Relaxed structures from a DFT study of Al(CH3)F2 adsorbed on Al/Co-terminated CoAl(110)

They can include metastable forms and reference structures, such as a clean host or a free molecule. Learned potentials proposed many of the starting structures, and made any amorphous part.

A slab (Al33CCo32F2H3), relaxed in rev-vdW-DF2 with the first 32 atoms held:
71
Lattice="9.8332 0 0 -3.2777 9.2708 0 0 0 25" pbc="T T F"
Al 0 0 6
Co 2.458 0 6
Al 4.917 0 6
Co 7.375 0 6
Co -0.819 2.318 6
Al 1.639 2.318 6
Co 4.097 2.318 6
Al 6.555 2.318 6
Al -1.639 4.635 6
Co 0.819 4.635 6
Al 3.278 4.635 6
Co 5.736 4.635 6
Co -2.458 6.953 6
Al 0 6.953 6
Co 2.458 6.953 6
Al 4.917 6.953 6
Co 0.819 1.159 8.007
Al 3.278 1.159 8.007
Co 5.736 1.159 8.007
Al 8.194 1.159 8.007
Al 0 3.477 8.007
Co 2.458 3.477 8.007
Al 4.917 3.477 8.007
Co 7.375 3.477 8.007
Co -0.819 5.794 8.007
Al 1.639 5.794 8.007
Co 4.097 5.794 8.007
Al 6.555 5.794 8.007
Al -1.639 8.112 8.007
Co 0.819 8.112 8.007
Al 3.278 8.112 8.007
Co 5.736 8.112 8.007
Co 7.379 0.006 10.026
Co -0.82 2.318 10.047
Al 1.638 2.323 10.011
Co 4.097 2.319 9.994
Al 6.553 2.307 10.009
Al -1.63 4.641 10.008
Co 0.815 4.63 10.026
Al 3.28 4.639 10.007
Co 5.738 4.634 9.985
Al 0.002 6.956 10.011
Co 2.455 6.955 9.997
Al 4.913 6.95 10.007
Co 7.373 6.953 9.994
Co -0.818 9.27 9.99
Al 1.637 9.268 10.01
Al 6.551 9.27 10.011
Co 0.816 1.161 11.905
Co 5.717 1.15 11.921
Co 2.473 3.491 11.924
Co 7.372 3.479 11.917
Co -0.818 5.814 11.92
Co 4.1 5.792 11.928
Co 0.81 8.119 11.938
Co 5.728 8.094 11.924
Al 3.268 1.168 12.128
Al 4.942 3.485 12.141
Al 1.647 5.806 12.136
Al 6.556 5.768 12.141
Al -1.65 8.118 12.128
Al 3.269 8.101 12.136
Al 8.188 1.137 12.343
Al 0.02 3.49 12.342
F 8.048 1.379 14.243
F -0.254 3.543 14.243
Al 7.78 3.192 14.254
H 5.864 3.467 15.931
C 6.908 3.813 15.88
H 6.894 4.913 15.929
H 7.433 3.441 16.773

A slab (Al33CCo32F2H3), relaxed in rev-vdW-DF2 with the first 32 atoms held:
71
Lattice="9.8332 0 0 -3.2777 9.2708 0 0 0 25" pbc="T T F"
Al 0 0 6
Co 2.458 0 6
Al 4.917 0 6
Co 7.375 0 6
Co -0.819 2.318 6
Al 1.639 2.318 6
Co 4.097 2.318 6
Al 6.555 2.318 6
Al -1.639 4.635 6
Co 0.819 4.635 6
Al 3.278 4.635 6
Co 5.736 4.635 6
Co -2.458 6.953 6
Al 0 6.953 6
Co 2.458 6.953 6
Al 4.917 6.953 6
Co 0.819 1.159 8.007
Al 3.278 1.159 8.007
Co 5.736 1.159 8.007
Al 8.194 1.159 8.007
Al 0 3.477 8.007
Co 2.458 3.477 8.007
Al 4.917 3.477 8.007
Co 7.375 3.477 8.007
Co -0.819 5.794 8.007
Al 1.639 5.794 8.007
Co 4.097 5.794 8.007
Al 6.555 5.794 8.007
Al -1.639 8.112 8.007
Co 0.819 8.112 8.007
Al 3.278 8.112 8.007
Co 5.736 8.112 8.007
Co 7.37 0.007 9.995
Al 9.828 0.002 10.014
Co -0.819 2.318 10
Al 1.637 2.315 9.995
Co 4.106 2.314 9.986
Al 6.559 2.324 10.011
Al -1.638 4.631 10.013
Co 0.826 4.641 10.017
Al 3.281 4.635 10.02
Co 5.74 4.638 9.995
Co 7.371 6.948 9.98
Al 0.005 6.953 10.04
Co 2.439 6.951 10.038
Al 4.916 6.959 9.998
Co -0.811 9.262 10.003
Al 1.639 9.265 10.041
Co 0.838 1.169 11.928
Co 5.759 1.19 11.937
Co 2.459 3.431 11.908
Co 7.374 3.477 11.941
Co 4.136 5.819 11.915
Co 5.716 8.102 11.929
Co -0.815 5.809 11.96
Co 0.816 8.094 12.029
Al 3.288 1.165 12.1
Al 8.217 1.161 12.142
Al -0.008 3.491 12.144
Al 4.913 3.498 12.131
Al -1.696 8.102 12.068
Al 3.287 8.126 12.115
Al 6.587 5.798 12.162
Al 1.702 5.714 12.305
F 0.417 8.16 14.145
F 1.508 5.759 14.199
Al -0.17 6.49 14.222
C -1.161 6.064 15.846
H -1.353 4.982 15.906
H -2.135 6.576 15.853
H -0.608 6.369 16.749

A slab (Al33CCo32F2H3), relaxed in rev-vdW-DF2 with the first 32 atoms held:
71
Lattice="9.8332 0 0 -3.2777 9.2708 0 0 0 25" pbc="T T F"
Al 0 0 6
Co 2.458 0 6
Al 4.917 0 6
Co 7.375 0 6
Co -0.819 2.318 6
Al 1.639 2.318 6
Co 4.097 2.318 6
Al 6.555 2.318 6
Al -1.639 4.635 6
Co 0.819 4.635 6
Al 3.278 4.635 6
Co 5.736 4.635 6
Co -2.458 6.953 6
Al 0 6.953 6
Co 2.458 6.953 6
Al 4.917 6.953 6
Co 0.819 1.159 8.007
Al 3.278 1.159 8.007
Co 5.736 1.159 8.007
Al 8.194 1.159 8.007
Al 0 3.477 8.007
Co 2.458 3.477 8.007
Al 4.917 3.477 8.007
Co 7.375 3.477 8.007
Co -0.819 5.794 8.007
Al 1.639 5.794 8.007
Co 4.097 5.794 8.007
Al 6.555 5.794 8.007
Al -1.639 8.112 8.007
Co 0.819 8.112 8.007
Al 3.278 8.112 8.007
Co 5.736 8.112 8.007
Al 0.002 0.002 10.024
Al 4.917 0.003 10.017
Co 7.381 0.005 10.008
Al 1.645 2.327 9.997
Co 4.098 2.323 9.995
Al 6.559 2.316 10.011
Co 9.008 2.309 10.023
Al -1.636 4.637 10.017
Co 0.824 4.638 9.995
Al 3.277 4.635 10.022
Co 5.737 4.633 10.002
Al 4.902 6.933 9.976
Co -2.456 6.961 10.008
Al -0.003 6.956 10.011
Co 2.455 6.954 10.002
Co -0.826 9.263 10.023
Co 0.847 1.198 11.893
Co 5.761 1.172 11.928
Co 2.453 3.469 11.939
Co 7.378 3.456 11.935
Co -0.815 5.822 11.928
Co 4.106 5.806 11.932
Co 0.799 8.108 11.935
Co 5.7 8.06 11.89
Al 3.306 1.161 12.128
Al -0.008 3.504 12.128
Al 4.916 3.483 12.137
Al 1.645 5.796 12.138
Al 6.574 5.798 12.132
Al 3.275 8.131 12.131
Al 8.209 1.135 12.393
Al -1.667 8.118 12.391
Al 5.924 8.376 14.235
F 8.632 0.849 14.262
F -2.076 8.423 14.26
C 5.284 7.471 15.836
H 5.648 6.432 15.872
H 4.184 7.438 15.857
H 5.623 7.979 16.753

A slab (Al33CCo32F2H3), relaxed in rev-vdW-DF2 with the first 32 atoms held:
71
Lattice="9.8332 0 0 -3.2777 9.2708 0 0 0 25" pbc="T T F"
Al 0 0 6
Co 2.458 0 6
Al 4.917 0 6
Co 7.375 0 6
Co -0.819 2.318 6
Al 1.639 2.318 6
Co 4.097 2.318 6
Al 6.555 2.318 6
Al -1.639 4.635 6
Co 0.819 4.635 6
Al 3.278 4.635 6
Co 5.736 4.635 6
Co -2.458 6.953 6
Al 0 6.953 6
Co 2.458 6.953 6
Al 4.917 6.953 6
Co 0.819 1.159 8.007
Al 3.278 1.159 8.007
Co 5.736 1.159 8.007
Al 8.194 1.159 8.007
Al 0 3.477 8.007
Co 2.458 3.477 8.007
Al 4.917 3.477 8.007
Co 7.375 3.477 8.007
Co -0.819 5.794 8.007
Al 1.639 5.794 8.007
Co 4.097 5.794 8.007
Al 6.555 5.794 8.007
Al -1.639 8.112 8.007
Co 0.819 8.112 8.007
Al 3.278 8.112 8.007
Co 5.736 8.112 8.007
Al 0.008 0.007 10.047
Co 2.445 0.013 9.998
Co -0.798 2.316 10.003
Al 1.646 2.327 10.022
Co 4.096 2.322 9.996
Al 6.566 2.313 10.002
Co 0.823 4.642 10.019
Co 5.725 4.635 9.991
Al 8.18 4.639 9.996
Co 2.459 6.931 10.015
Al -0.007 6.957 10.003
Al 4.918 6.954 10.012
Co 7.364 6.961 9.997
Al 1.654 9.262 10
Co 4.111 9.263 10.001
Al 3.259 4.616 10.054
Co 5.786 1.135 11.926
Co 7.393 3.458 11.914
Co -0.851 5.798 11.907
Co 0.828 8.106 11.902
Co 0.919 1.207 12.035
Co 4.106 5.767 11.96
Co 5.736 8.086 11.954
Al 3.38 1.108 12.071
Al 8.224 1.156 12.104
Co 2.442 3.373 12.084
Al 4.954 3.443 12.086
Al -0.03 3.532 12.086
Al -1.626 8.111 12.121
Al 3.278 8.072 12.15
Al 6.541 5.759 12.159
Al 1.566 5.825 12.266
C 1.276 2.55 13.678
H 0.924 1.437 13.775
Al 3.439 4.972 14.005
H 0.473 3.101 14.22
F 1.81 5.668 14.247
H 2.123 2.551 14.385
F 3.965 4.358 15.46
